Relaxed structures from a DFT study of Hf on Mo's site beside a vacancy of S in free-standing monolayer 2H-MoS2

They can include metastable forms and reference structures, such as a clean host or a free molecule. Learned potentials proposed many of the starting structures, and made any amorphous part.

A slab (HfMo35S71, charge -1, net moment 1 μB), relaxed in r2SCAN+rVV10:
107
Lattice="19.0338 0 0 -9.5169 16.4837 0 0 0 19" pbc="T T F"
S 3.203 1.849 7.92
S 15.83 1.849 7.924
S -0.001 1.919 7.908
S -1.625 4.617 7.907
S 1.623 4.617 7.905
S -7.857 15.497 7.882
S 7.856 15.498 7.885
S 6.357 1.84 7.98
S 9.518 1.837 7.997
S 12.678 1.84 7.984
S 4.771 4.593 7.983
S 7.935 4.585 8.002
S 11.1 4.585 8.004
S 14.262 4.592 7.987
S -3.181 7.338 7.982
S -0.001 7.342 7.963
S 3.18 7.339 7.98
S 6.348 7.33 8.001
S 9.517 7.328 8.009
S 12.686 7.33 8.003
S -4.752 10.066 7.994
S -1.585 10.075 7.984
S 1.585 10.075 7.984
S 4.752 10.067 7.994
S 7.928 10.068 8.002
S 11.105 10.068 8.002
S -6.323 12.79 7.978
S -3.161 12.811 7.984
S 0 12.817 7.986
S 3.162 12.812 7.985
S 6.322 12.79 7.979
S 9.516 12.805 7.989
S -4.722 15.557 7.961
S -1.574 15.565 7.983
S 1.576 15.565 7.985
S 4.722 15.558 7.965
Mo -1.593 2.802 9.417
Mo 1.593 2.802 9.414
Hf 9.517 16.469 9.419
Mo 3.198 0.018 9.477
Mo 6.356 0 9.53
Mo 9.517 -0.001 9.546
Mo 12.678 0 9.534
Mo 15.836 0.018 9.481
Mo 4.754 2.753 9.521
Mo 14.279 2.753 9.526
Mo -3.167 5.504 9.53
Mo 0 5.478 9.481
Mo 3.167 5.504 9.527
Mo -1.586 8.24 9.533
Mo 1.586 8.24 9.533
Mo -3.165 10.985 9.546
Mo 0 10.985 9.542
Mo 3.165 10.985 9.546
Mo -7.905 13.709 9.522
Mo -4.748 13.731 9.531
Mo -1.582 13.734 9.542
Mo 1.582 13.734 9.543
Mo 4.748 13.731 9.534
Mo 7.905 13.709 9.523
Mo 7.929 2.75 9.551
Mo 11.104 2.75 9.553
Mo 6.343 5.499 9.553
Mo 9.517 5.497 9.562
Mo 12.69 5.498 9.555
Mo -4.753 8.241 9.553
Mo 4.753 8.241 9.552
Mo 7.928 8.243 9.561
Mo 11.105 8.243 9.562
Mo -6.331 10.98 9.551
Mo 6.33 10.981 9.551
Mo 9.517 10.987 9.552
S 3.092 1.842 11.022
S 15.942 1.843 11.027
S -1.549 4.537 11.045
S 1.55 4.537 11.043
S 6.326 1.83 11.09
S 9.516 1.83 11.105
S 12.706 1.83 11.094
S 4.743 4.574 11.089
S 7.925 4.577 11.111
S 11.107 4.577 11.113
S 14.291 4.575 11.093
S -3.158 7.319 11.099
S 0 7.294 11.067
S 3.158 7.318 11.097
S 6.337 7.326 11.112
S 9.516 7.329 11.118
S 12.696 7.327 11.114
S -4.747 10.071 11.109
S -1.58 10.064 11.098
S 1.58 10.064 11.098
S 4.746 10.071 11.109
S 7.927 10.08 11.11
S 11.107 10.08 11.11
S -6.332 12.82 11.094
S -3.17 12.822 11.097
S -0.001 12.817 11.099
S 3.169 12.822 11.098
S 6.333 12.819 11.096
S 9.517 12.839 11.081
S -7.891 15.582 11.07
S -4.765 15.584 11.064
S -1.589 15.567 11.096
S 1.587 15.567 11.098
S 4.765 15.584 11.068
S 7.893 15.582 11.072

A slab (HfMo35S71, charge -1, net moment 3 μB), relaxed in r2SCAN+rVV10:
107
Lattice="19.0338 0 0 -9.5169 16.4837 0 0 0 19" pbc="T T F"
S 3.249 1.825 7.885
S 15.785 1.825 7.888
S 0 1.939 7.914
S -1.615 4.66 7.885
S 1.615 4.66 7.883
S -7.861 15.502 7.926
S 7.86 15.503 7.928
S 6.377 1.83 7.97
S 9.518 1.832 7.989
S 12.658 1.83 7.972
S 4.779 4.594 7.967
S 7.94 4.585 7.991
S 11.096 4.585 7.992
S 14.256 4.594 7.969
S 6.352 7.336 7.996
S 9.518 7.334 8.005
S 12.683 7.336 7.997
S -3.183 7.355 7.971
S 0 7.355 7.963
S 3.184 7.355 7.97
S -4.753 10.071 7.998
S -1.584 10.081 7.987
S 1.585 10.081 7.987
S 4.754 10.072 7.997
S 7.932 10.075 8.007
S 11.103 10.075 8.008
S -6.315 12.789 7.99
S -3.155 12.809 7.988
S 0.001 12.815 7.991
S 3.156 12.809 7.989
S 6.315 12.789 7.991
S 9.517 12.82 8.008
S -4.708 15.548 7.967
S 4.708 15.548 7.969
S -1.568 15.558 7.982
S 1.57 15.558 7.983
Mo 1.678 2.794 9.367
Mo 17.356 2.795 9.368
Hf 0.001 0.045 9.457
Mo 3.215 0.01 9.485
Mo 15.818 0.009 9.488
Mo 4.771 2.742 9.503
Mo 7.936 2.749 9.542
Mo 11.099 2.749 9.544
Mo 14.264 2.742 9.506
Mo -3.174 5.515 9.504
Mo 0.001 5.495 9.475
Mo 3.175 5.515 9.502
Mo 6.349 5.498 9.54
Mo 12.686 5.498 9.542
Mo -4.755 8.243 9.55
Mo -1.587 8.246 9.532
Mo 1.588 8.246 9.532
Mo 4.756 8.243 9.549
Mo 0 10.987 9.548
Mo -7.886 13.714 9.539
Mo -4.735 13.726 9.539
Mo -1.578 13.732 9.547
Mo 1.579 13.732 9.548
Mo 4.736 13.726 9.541
Mo 7.887 13.715 9.54
Mo -3.147 16.482 9.529
Mo 0 16.48 9.545
Mo 3.148 16.482 9.531
Mo 9.517 5.498 9.554
Mo 7.931 8.245 9.561
Mo 11.104 8.245 9.561
Mo -6.331 10.979 9.558
Mo -3.163 10.986 9.552
Mo 3.164 10.986 9.552
Mo 6.332 10.979 9.558
Mo 9.517 10.995 9.562
S 3.122 1.839 11.021
S 15.913 1.839 11.023
S -1.569 4.528 11.008
S 1.571 4.527 11.007
S 6.337 1.833 11.083
S 9.517 1.831 11.101
S 12.697 1.833 11.085
S 4.744 4.572 11.065
S 7.926 4.578 11.102
S 11.108 4.578 11.103
S 14.291 4.573 11.068
S -3.161 7.315 11.09
S 0.001 7.298 11.066
S 3.162 7.315 11.089
S 6.339 7.321 11.106
S 9.517 7.326 11.115
S 12.696 7.322 11.108
S -4.745 10.066 11.112
S -1.58 10.063 11.104
S 1.581 10.063 11.103
S 4.746 10.065 11.112
S 7.928 10.077 11.117
S 11.106 10.078 11.117
S -6.317 12.814 11.104
S -3.161 12.819 11.106
S 0 12.816 11.106
S 3.161 12.818 11.107
S 6.318 12.813 11.105
S 9.518 12.847 11.091
S -7.872 15.581 11.072
S -4.743 15.58 11.07
S -1.582 15.567 11.1
S 1.581 15.567 11.101
S 4.743 15.579 11.072
S 7.873 15.581 11.073

A slab (HfMo35S71, charge -1, net moment 1 μB), relaxed in HSE06:
107
Lattice="18.902 0 0 -9.451 16.3696 0 0 0 19" pbc="T T F"
S 3.186 1.838 7.935
S 15.717 1.838 7.934
S -0.001 1.908 7.914
S -1.617 4.583 7.912
S 1.616 4.583 7.913
S -7.793 15.387 7.887
S 7.793 15.387 7.887
S 6.315 1.828 7.994
S 9.451 1.826 8.01
S 12.587 1.828 7.994
S 4.741 4.561 7.995
S 7.88 4.555 8.015
S 11.021 4.555 8.015
S 14.161 4.563 7.995
S -3.16 7.289 7.989
S 0 7.291 7.97
S 3.16 7.289 7.989
S 6.305 7.28 8.013
S 9.451 7.278 8.021
S 12.597 7.28 8.013
S -4.719 9.997 8.004
S -1.574 10.007 7.992
S 1.574 10.007 7.992
S 4.719 9.997 8.004
S 7.873 9.998 8.013
S 11.029 9.998 8.012
S -6.277 12.702 7.988
S -3.139 12.725 7.994
S 0 12.73 7.996
S 3.139 12.724 7.994
S 6.277 12.701 7.988
S 9.451 12.717 8.001
S -4.688 15.452 7.974
S -1.563 15.458 7.995
S 1.563 15.458 7.995
S 4.688 15.452 7.974
Mo -1.59 2.785 9.418
Mo 1.59 2.784 9.418
Hf 9.451 16.345 9.428
Mo 3.18 0.022 9.485
Mo 6.314 0.001 9.536
Mo 9.451 0 9.55
Mo 12.588 0.001 9.536
Mo 15.722 0.022 9.484
Mo 4.724 2.736 9.527
Mo 14.178 2.737 9.526
Mo 0 5.439 9.479
Mo -3.147 5.468 9.528
Mo 3.147 5.468 9.528
Mo -1.575 8.183 9.532
Mo 1.575 8.183 9.532
Mo -3.143 10.909 9.547
Mo 0 10.91 9.543
Mo 3.143 10.909 9.547
Mo -7.847 13.611 9.524
Mo -4.714 13.636 9.535
Mo -1.571 13.639 9.545
Mo 1.571 13.639 9.545
Mo 4.714 13.636 9.534
Mo 7.847 13.611 9.524
Mo 7.875 2.732 9.556
Mo 11.027 2.733 9.556
Mo 6.3 5.462 9.557
Mo 9.451 5.46 9.566
Mo 12.601 5.462 9.557
Mo -4.72 8.185 9.554
Mo 4.72 8.184 9.554
Mo 7.874 8.186 9.565
Mo 11.028 8.187 9.565
Mo -6.286 10.904 9.553
Mo 6.286 10.904 9.553
Mo 9.451 10.911 9.554
S 3.078 1.83 11.02
S 15.823 1.831 11.02
S -1.542 4.51 11.036
S 1.541 4.51 11.034
S 6.286 1.818 11.088
S 9.451 1.818 11.101
S 12.617 1.819 11.087
S 4.71 4.545 11.085
S 7.871 4.547 11.108
S 11.031 4.547 11.108
S 14.191 4.547 11.085
S 0 7.242 11.057
S -3.136 7.27 11.089
S 3.136 7.269 11.09
S 6.293 7.277 11.108
S 9.451 7.28 11.113
S 12.609 7.278 11.107
S -4.713 10.002 11.102
S -1.569 9.994 11.09
S 1.569 9.994 11.09
S 4.713 10.002 11.102
S 7.872 10.011 11.105
S 11.03 10.012 11.105
S -6.287 12.73 11.089
S -3.147 12.733 11.091
S 0 12.728 11.093
S 3.147 12.733 11.091
S 6.287 12.73 11.089
S 9.451 12.751 11.071
S -7.827 15.465 11.077
S -4.73 15.476 11.063
S -1.576 15.459 11.093
S 1.576 15.459 11.093
S 4.73 15.476 11.062
S 7.827 15.465 11.076

A slab (HfMo35S71, charge -2), relaxed in r2SCAN+rVV10:
107
Lattice="19.0338 0 0 -9.5169 16.4837 0 0 0 19" pbc="T T F"
S 0 1.913 7.831
S -1.607 4.605 7.943
S 1.607 4.605 7.943
S -7.877 15.517 7.946
S 7.877 15.517 7.946
S 3.178 1.845 7.974
S 6.347 1.836 8.039
S 12.685 1.836 8.038
S 15.855 1.844 7.972
S 4.764 4.586 8.031
S 14.269 4.586 8.03
S -3.178 7.336 8.024
S 3.177 7.336 8.025
S 0 7.356 7.998
S -4.753 10.069 8.045
S -1.587 10.083 8.031
S 1.586 10.083 8.031
S 4.752 10.069 8.045
S -6.328 12.8 8.034
S -3.164 12.818 8.038
S -0.001 12.823 8.039
S 3.163 12.818 8.038
S 6.328 12.799 8.033
S 9.517 12.812 8.042
S -4.733 15.56 8.02
S -1.579 15.568 8.041
S 1.578 15.568 8.041
S 4.733 15.56 8.019
S 9.516 1.835 8.055
S 7.931 4.579 8.058
S 11.101 4.579 8.057
S 6.345 7.327 8.054
S 9.516 7.325 8.063
S 12.688 7.327 8.053
S 7.928 10.069 8.055
S 11.105 10.069 8.055
Mo -1.536 2.778 9.448
Mo 1.535 2.779 9.449
Mo 3.187 0.015 9.54
Mo 15.847 0.016 9.539
Hf 0 0.067 9.492
Mo 0 5.491 9.51
Mo 7.923 2.746 9.608
Mo 11.11 2.745 9.607
Mo 4.736 2.751 9.57
Mo 14.296 2.751 9.568
Mo -3.158 5.495 9.564
Mo 3.158 5.495 9.565
Mo 6.336 5.494 9.604
Mo 9.517 5.493 9.616
Mo 12.697 5.493 9.603
Mo -4.748 8.239 9.6
Mo -1.584 8.244 9.574
Mo 1.583 8.244 9.574
Mo 4.748 8.239 9.6
Mo 7.927 8.241 9.613
Mo 11.106 8.241 9.613
Mo -6.331 10.984 9.603
Mo -3.166 10.988 9.596
Mo 0 10.99 9.59
Mo 3.165 10.988 9.596
Mo 6.33 10.984 9.602
Mo 9.516 10.99 9.604
Mo -7.912 13.717 9.578
Mo -4.75 13.734 9.588
Mo -1.583 13.735 9.597
Mo 1.582 13.735 9.596
Mo 4.749 13.734 9.587
Mo 7.912 13.717 9.577
Mo -3.168 16.482 9.589
Mo 0 16.482 9.603
Mo 3.168 16.482 9.588
S 3.051 1.845 11.065
S 6.31 1.831 11.144
S 12.723 1.83 11.143
S 15.981 1.845 11.064
S -1.524 4.522 11.076
S 1.523 4.523 11.077
S 4.726 4.57 11.136
S 14.307 4.57 11.135
S -3.149 7.309 11.138
S 0 7.297 11.106
S 3.149 7.309 11.138
S -1.58 10.064 11.144
S 1.579 10.064 11.144
S -6.337 12.824 11.148
S 6.336 12.824 11.147
S 9.516 12.84 11.135
S -7.905 15.587 11.131
S -4.772 15.584 11.126
S 4.772 15.584 11.125
S 7.904 15.588 11.13
S 9.517 1.829 11.16
S 7.92 4.575 11.164
S 11.114 4.575 11.163
S 6.331 7.323 11.161
S 9.517 7.327 11.169
S 12.702 7.323 11.161
S -4.745 10.069 11.157
S 4.744 10.069 11.157
S 7.925 10.08 11.161
S 11.107 10.08 11.161
S -3.171 12.822 11.151
S 0 12.817 11.151
S 3.17 12.823 11.15
S -1.591 15.567 11.153
S 1.591 15.568 11.152

A slab (HfMo35S71, charge -2), relaxed in HSE06:
107
Lattice="18.902 0 0 -9.451 16.3696 0 0 0 19" pbc="T T F"
S 0 1.907 7.838
S 3.16 1.834 7.985
S 6.306 1.824 8.049
S 12.595 1.824 8.048
S 15.743 1.834 7.983
S -1.598 4.575 7.95
S 1.599 4.574 7.952
S 4.733 4.555 8.041
S 14.169 4.556 8.04
S -3.156 7.286 8.033
S 0 7.308 8.004
S 3.156 7.285 8.033
S -1.576 10.016 8.039
S 1.575 10.016 8.039
S -6.282 12.71 8.043
S -3.141 12.73 8.048
S 0 12.736 8.049
S 3.141 12.73 8.048
S 6.282 12.71 8.043
S -7.813 15.406 7.953
S 7.815 15.405 7.952
S -4.697 15.454 8.03
S 4.697 15.453 8.029
S 9.451 1.824 8.066
S 7.877 4.549 8.068
S 11.024 4.549 8.068
S 6.302 7.277 8.063
S 9.451 7.275 8.072
S 12.6 7.277 8.063
S -4.72 9.999 8.054
S 4.72 9.999 8.054
S 7.873 9.999 8.065
S 11.029 9.999 8.065
S 9.451 12.723 8.054
S -1.566 15.461 8.051
S 1.566 15.461 8.051
Mo -1.526 2.765 9.447
Mo 1.527 2.764 9.448
Mo 3.17 0.017 9.543
Mo 15.732 0.017 9.541
Hf -0.001 0.065 9.499
Mo 0 5.456 9.507
Mo 6.307 0 9.591
Mo 9.451 0 9.605
Mo 12.595 0 9.59
Mo 4.707 2.735 9.572
Mo 7.87 2.729 9.61
Mo 11.032 2.729 9.609
Mo 14.195 2.735 9.57
Mo -3.137 5.459 9.565
Mo 3.137 5.458 9.565
Mo 6.293 5.457 9.605
Mo 9.451 5.456 9.618
Mo 12.608 5.457 9.605
Mo -4.716 8.182 9.601
Mo -1.573 8.188 9.574
Mo 1.573 8.188 9.574
Mo 4.716 8.182 9.601
Mo 7.872 8.184 9.615
Mo 11.03 8.184 9.615
Mo -6.286 10.906 9.604
Mo -3.143 10.913 9.597
Mo 0 10.915 9.591
Mo 3.143 10.912 9.597
Mo 6.286 10.906 9.604
Mo 9.451 10.912 9.606
Mo -7.855 13.618 9.58
Mo -4.716 13.639 9.59
Mo -1.572 13.641 9.599
Mo 1.572 13.641 9.598
Mo 4.716 13.639 9.589
Mo 7.856 13.618 9.579
S 3.032 1.836 11.058
S 6.268 1.82 11.139
S 12.634 1.82 11.137
S 15.87 1.836 11.056
S -1.511 4.495 11.069
S 1.511 4.495 11.068
S 4.694 4.541 11.13
S 14.208 4.54 11.129
S 0 7.247 11.096
S -3.126 7.259 11.13
S 3.127 7.259 11.13
S -4.711 9.999 11.15
S -1.569 9.994 11.136
S 1.569 9.994 11.136
S 4.711 9.999 11.15
S -6.291 12.733 11.141
S -3.148 12.734 11.144
S 0 12.729 11.145
S 3.148 12.734 11.144
S 6.291 12.733 11.141
S 9.451 12.751 11.127
S -7.839 15.472 11.132
S -4.736 15.477 11.121
S -1.579 15.461 11.147
S 1.579 15.461 11.147
S 4.737 15.477 11.119
S 7.839 15.471 11.131
S 9.451 1.818 11.154
S 7.865 4.545 11.158
S 11.037 4.545 11.158
S 6.287 7.273 11.155
S 9.451 7.277 11.162
S 12.615 7.273 11.154
S 7.871 10.01 11.154
S 11.031 10.01 11.155

A slab (HfMo35S71, charge +2, net moment 2 μB), relaxed in HSE06:
107
Lattice="18.902 0 0 -9.451 16.3696 0 0 0 19" pbc="T T F"
S 3.188 1.841 7.924
S 15.712 1.842 7.925
S -0.001 1.967 7.918
S -1.627 4.622 7.898
S 1.626 4.623 7.897
S -7.766 15.375 7.889
S 7.766 15.377 7.89
S 6.324 1.836 7.981
S 9.451 1.83 7.997
S 12.577 1.836 7.983
S 4.75 4.567 7.983
S 7.884 4.558 8.004
S 11.018 4.558 8.005
S 14.151 4.567 7.985
S -3.168 7.296 7.984
S 0 7.303 7.969
S 3.167 7.297 7.983
S 6.31 7.279 8.002
S 9.451 7.274 8.01
S 12.592 7.279 8.002
S -4.718 9.99 7.996
S -1.575 10.008 7.987
S 1.574 10.009 7.987
S 4.718 9.991 7.996
S 7.874 9.986 8
S 11.028 9.986 8
S -6.254 12.677 7.972
S -3.129 12.72 7.987
S 0 12.729 7.989
S 3.129 12.721 7.987
S 6.254 12.678 7.973
S 9.451 12.709 7.989
S -4.658 15.443 7.958
S 4.657 15.444 7.959
S -1.556 15.461 7.986
S 1.556 15.462 7.987
Mo -1.609 2.85 9.415
Mo 1.608 2.851 9.414
Hf -9.45 16.367 9.376
Mo 6.32 0.01 9.526
Mo 9.451 0.007 9.543
Mo 12.581 0.01 9.528
Mo 4.727 2.736 9.517
Mo 7.88 2.735 9.547
Mo 11.021 2.736 9.549
Mo 14.174 2.737 9.519
Mo 0 5.447 9.476
Mo -3.159 5.473 9.526
Mo 3.159 5.474 9.524
Mo -1.579 8.188 9.53
Mo 1.578 8.188 9.53
Mo 4.728 8.183 9.549
Mo 14.174 8.183 9.549
Mo -6.29 10.892 9.545
Mo -3.144 10.908 9.543
Mo 0 10.912 9.54
Mo 3.144 10.908 9.543
Mo 6.29 10.893 9.545
Mo 9.451 10.907 9.543
Mo -7.811 13.588 9.509
Mo -4.707 13.635 9.525
Mo -1.567 13.642 9.54
Mo 1.567 13.642 9.54
Mo 4.707 13.635 9.526
Mo 7.811 13.589 9.509
Mo -6.233 16.363 9.474
Mo 6.233 16.364 9.475
Mo 6.305 5.465 9.55
Mo 9.451 5.461 9.56
Mo 12.596 5.465 9.551
Mo 7.875 8.182 9.558
Mo 11.026 8.182 9.558
S 3.077 1.833 11.001
S 15.824 1.833 11.003
S -1.552 4.54 11.042
S 1.552 4.54 11.041
S -7.815 15.459 11.025
S 7.816 15.46 11.025
S 6.292 1.826 11.081
S 9.45 1.823 11.099
S 12.608 1.826 11.083
S 4.721 4.547 11.079
S 7.874 4.549 11.104
S 11.027 4.55 11.105
S 14.18 4.548 11.081
S -3.145 7.278 11.088
S 0 7.253 11.057
S 3.144 7.277 11.087
S 6.299 7.276 11.106
S 9.451 7.276 11.111
S 12.603 7.276 11.107
S -4.715 9.997 11.099
S -1.57 9.997 11.09
S 1.57 9.997 11.09
S 4.715 9.997 11.099
S 7.875 10.003 11.101
S 11.027 10.003 11.101
S -6.271 12.713 11.083
S -3.141 12.732 11.087
S 0 12.73 11.092
S 3.14 12.732 11.088
S 6.271 12.713 11.084
S 9.451 12.749 11.055
S -4.703 15.469 11.062
S -1.572 15.464 11.088
S 1.571 15.464 11.089
S 4.703 15.469 11.063

A slab (HfMo35S71, charge +2, net moment 2 μB), relaxed in rev-vdW-DF2:
107
Lattice="19.0201 0 0 -9.5101 16.4719 0 0 0 19" pbc="T T F"
S 3.212 1.864 7.898
S 15.809 1.863 7.897
S -0.001 1.98 7.921
S -1.636 4.653 7.901
S 1.638 4.652 7.903
S -7.815 15.462 7.859
S -4.688 15.54 7.941
S 4.688 15.54 7.941
S 7.816 15.462 7.859
S 6.365 1.848 7.964
S 9.511 1.841 7.982
S 12.656 1.849 7.963
S 4.777 4.597 7.979
S 7.931 4.591 7.992
S 11.089 4.591 7.992
S 14.243 4.597 7.978
S -3.183 7.342 7.98
S 0.001 7.345 7.964
S 3.183 7.341 7.98
S 6.348 7.327 7.996
S 9.51 7.321 8.002
S 12.672 7.327 7.996
S -4.744 10.05 7.988
S 4.744 10.049 7.988
S -1.584 10.067 7.982
S 1.585 10.067 7.982
S 7.921 10.051 7.991
S 11.1 10.051 7.991
S -6.293 12.754 7.964
S -3.145 12.797 7.971
S 0 12.804 7.977
S 3.146 12.796 7.972
S 6.294 12.754 7.965
S 9.511 12.784 7.965
S -1.566 15.556 7.968
S 1.567 15.556 7.968
Hf 0.001 -0.001 9.322
Mo -1.619 2.837 9.417
Mo 1.619 2.836 9.418
Mo 3.213 0.008 9.456
Mo 6.362 0.012 9.526
Mo 9.51 0.004 9.545
Mo 12.659 0.012 9.526
Mo 15.807 0.007 9.455
Mo 4.758 2.747 9.523
Mo 14.263 2.748 9.522
Mo -3.179 5.512 9.543
Mo 0.001 5.48 9.491
Mo 3.18 5.512 9.543
Mo -1.585 8.237 9.547
Mo 1.586 8.237 9.547
Mo 9.511 10.984 9.549
Mo -7.876 13.692 9.502
Mo -4.732 13.72 9.528
Mo -1.577 13.727 9.544
Mo 1.577 13.727 9.545
Mo 4.733 13.719 9.529
Mo 7.878 13.692 9.502
Mo 7.93 2.754 9.552
Mo 11.091 2.755 9.552
Mo 6.345 5.5 9.563
Mo 9.51 5.494 9.569
Mo 12.676 5.5 9.563
Mo -4.755 8.233 9.564
Mo 4.755 8.233 9.565
Mo 7.926 8.237 9.57
Mo 11.094 8.237 9.571
Mo -6.327 10.959 9.555
Mo -3.163 10.979 9.555
Mo 0 10.978 9.552
Mo 3.164 10.978 9.555
Mo 6.328 10.959 9.556
S 3.09 1.847 11.025
S 15.93 1.847 11.025
S -7.883 15.577 11.015
S 7.885 15.577 11.014
S 6.333 1.833 11.104
S 9.511 1.831 11.121
S 12.688 1.834 11.103
S -1.561 4.551 11.064
S 1.561 4.55 11.064
S 4.752 4.567 11.108
S 7.924 4.575 11.134
S 11.097 4.576 11.133
S 14.268 4.568 11.107
S -3.162 7.322 11.126
S 0 7.293 11.097
S 3.162 7.322 11.127
S 6.341 7.323 11.14
S 9.51 7.321 11.141
S 12.68 7.323 11.14
S -4.743 10.062 11.132
S -1.581 10.062 11.123
S 1.581 10.062 11.124
S 4.744 10.062 11.133
S 7.926 10.074 11.129
S 11.096 10.074 11.13
S -6.319 12.805 11.096
S -3.16 12.817 11.116
S 0 12.812 11.119
S 3.16 12.817 11.116
S 6.32 12.805 11.097
S 9.511 12.84 11.078
S -4.749 15.576 11.067
S -1.584 15.562 11.111
S 1.585 15.562 11.111
S 4.749 15.576 11.066

A slab (HfMo35S71, charge +1, net moment 1 μB), relaxed in rev-vdW-DF2:
107
Lattice="19.0201 0 0 -9.5101 16.4719 0 0 0 19" pbc="T T F"
S 3.218 1.863 7.882
S 15.804 1.864 7.883
S 0.001 1.975 7.891
S -1.636 4.644 7.889
S 1.637 4.643 7.888
S -7.83 15.466 7.869
S -4.691 15.544 7.932
S 4.692 15.544 7.933
S 7.831 15.465 7.87
S 6.364 1.846 7.953
S 9.511 1.842 7.973
S 12.657 1.846 7.954
S 4.779 4.6 7.966
S 7.934 4.59 7.983
S 11.088 4.59 7.983
S 14.243 4.6 7.967
S -3.184 7.34 7.968
S 0.001 7.345 7.951
S 3.185 7.34 7.967
S 6.348 7.327 7.987
S 9.511 7.325 7.995
S 12.673 7.327 7.987
S -4.745 10.051 7.98
S -1.582 10.065 7.97
S 1.583 10.066 7.97
S 4.746 10.051 7.979
S 7.925 10.053 7.984
S 11.096 10.054 7.985
S -6.289 12.755 7.954
S -3.147 12.795 7.961
S 0 12.805 7.966
S 3.147 12.795 7.96
S 6.29 12.755 7.954
S 9.512 12.796 7.965
S -1.564 15.554 7.956
S 1.565 15.554 7.956
Hf 0.001 0.029 9.346
Mo 3.206 0.014 9.445
Mo 15.816 0.013 9.445
Mo -1.615 2.818 9.399
Mo 1.617 2.818 9.398
Mo 6.366 0.007 9.514
Mo 9.51 0.003 9.534
Mo 12.655 0.008 9.514
Mo 4.761 2.753 9.509
Mo 7.927 2.754 9.542
Mo 11.094 2.754 9.542
Mo 14.261 2.752 9.51
Mo -3.176 5.51 9.528
Mo 0.001 5.478 9.473
Mo 3.177 5.51 9.527
Mo -1.586 8.234 9.534
Mo 1.588 8.235 9.533
Mo -6.329 10.961 9.546
Mo -3.16 10.977 9.543
Mo 0 10.978 9.54
Mo 3.161 10.977 9.543
Mo 6.331 10.96 9.546
Mo 9.51 10.99 9.543
Mo -7.861 13.689 9.499
Mo -4.731 13.721 9.517
Mo -1.578 13.726 9.533
Mo 1.58 13.726 9.532
Mo 4.731 13.72 9.517
Mo 7.862 13.691 9.498
Mo 6.348 5.499 9.552
Mo 9.51 5.496 9.56
Mo 12.674 5.499 9.552
Mo -4.754 8.234 9.554
Mo 4.755 8.234 9.553
Mo 7.924 8.238 9.562
Mo 11.098 8.237 9.562
S 3.097 1.847 11.01
S 15.925 1.848 11.011
S -1.557 4.54 11.041
S 1.56 4.54 11.041
S -7.879 15.571 11.011
S 7.879 15.569 11.01
S 6.331 1.831 11.091
S 9.511 1.832 11.108
S 12.69 1.831 11.091
S 4.75 4.57 11.094
S 7.924 4.574 11.123
S 11.097 4.574 11.123
S 14.271 4.57 11.095
S -3.161 7.319 11.113
S 0.001 7.288 11.08
S 3.162 7.319 11.112
S 6.338 7.322 11.128
S 9.511 7.323 11.131
S 12.683 7.321 11.129
S -4.741 10.063 11.12
S -1.577 10.059 11.11
S 1.579 10.059 11.11
S 4.743 10.063 11.119
S 7.926 10.075 11.12
S 11.094 10.075 11.12
S -6.309 12.803 11.091
S -3.16 12.816 11.103
S 0.001 12.812 11.105
S 3.16 12.815 11.103
S 6.31 12.803 11.09
S 9.512 12.849 11.068
S -4.75 15.58 11.053
S -1.582 15.56 11.099
S 1.583 15.56 11.099
S 4.75 15.58 11.052

A slab (HfMo35S71, net moment 2 μB), relaxed in rev-vdW-DF2:
107
Lattice="19.0201 0 0 -9.5101 16.4719 0 0 0 19" pbc="T T F"
S -0.001 1.934 7.878
S 3.204 1.854 7.901
S 15.816 1.854 7.903
S -1.627 4.618 7.885
S 1.626 4.618 7.884
S 0 7.338 7.941
S -7.855 15.489 7.898
S -4.714 15.55 7.947
S 7.854 15.49 7.899
S 4.714 15.55 7.949
S 6.354 1.841 7.963
S 9.51 1.838 7.977
S 12.666 1.841 7.965
S 4.772 4.59 7.964
S 7.931 4.584 7.981
S 11.09 4.584 7.982
S 14.249 4.59 7.965
S -3.181 7.334 7.959
S 3.181 7.334 7.958
S 6.346 7.325 7.98
S 9.51 7.324 7.989
S 12.675 7.325 7.981
S -4.749 10.058 7.974
S -1.584 10.069 7.962
S 1.584 10.069 7.962
S 4.749 10.058 7.974
S 7.925 10.061 7.982
S 11.095 10.061 7.982
S -6.306 12.775 7.96
S -3.155 12.804 7.964
S 0 12.81 7.965
S 3.156 12.804 7.964
S 6.306 12.775 7.961
S 9.51 12.808 7.981
S -1.572 15.557 7.963
S 1.572 15.557 7.964
Hf 0.001 0.033 9.441
Mo -1.599 2.801 9.411
Mo 1.599 2.801 9.409
Mo 3.197 0.019 9.478
Mo 6.357 0.003 9.526
Mo 9.51 0.001 9.539
Mo 12.664 0.003 9.527
Mo 15.823 0.019 9.479
Mo 4.753 2.753 9.518
Mo 7.925 2.751 9.544
Mo 11.095 2.751 9.545
Mo 14.267 2.752 9.52
Mo -3.169 5.503 9.52
Mo 0 5.474 9.469
Mo 3.169 5.504 9.519
Mo 6.342 5.497 9.545
Mo 12.678 5.496 9.547
Mo -4.752 8.234 9.544
Mo -1.586 8.234 9.523
Mo 1.586 8.234 9.522
Mo 4.752 8.234 9.543
Mo -6.329 10.968 9.544
Mo -3.162 10.978 9.537
Mo 0 10.978 9.532
Mo 3.162 10.978 9.538
Mo 6.329 10.968 9.544
Mo 9.51 10.984 9.547
Mo -7.872 13.696 9.523
Mo -4.738 13.722 9.526
Mo -1.58 13.726 9.534
Mo 1.58 13.726 9.535
Mo 4.738 13.722 9.528
Mo 7.872 13.696 9.523
Mo 9.51 5.494 9.554
Mo 7.923 8.238 9.554
Mo 11.097 8.238 9.554
S 3.091 1.848 11.031
S 15.929 1.848 11.033
S -1.553 4.54 11.042
S 1.554 4.539 11.041
S 6.327 1.832 11.097
S 9.51 1.831 11.111
S 12.693 1.832 11.099
S 4.743 4.575 11.093
S 7.921 4.576 11.118
S 11.098 4.576 11.119
S 14.277 4.575 11.095
S -3.158 7.317 11.101
S 0 7.288 11.069
S 3.158 7.316 11.101
S 6.334 7.322 11.118
S 9.51 7.324 11.122
S 12.686 7.322 11.119
S -4.741 10.061 11.112
S -1.578 10.056 11.101
S 1.578 10.056 11.101
S 4.741 10.061 11.112
S 7.923 10.071 11.118
S 11.097 10.072 11.118
S -6.31 12.8 11.104
S -3.161 12.812 11.103
S 0 12.808 11.103
S 3.161 12.812 11.104
S 6.311 12.8 11.104
S 9.51 12.836 11.084
S -7.874 15.559 11.071
S -4.752 15.575 11.074
S -1.584 15.557 11.104
S 1.583 15.557 11.104
S 4.752 15.575 11.076
S 7.875 15.559 11.071
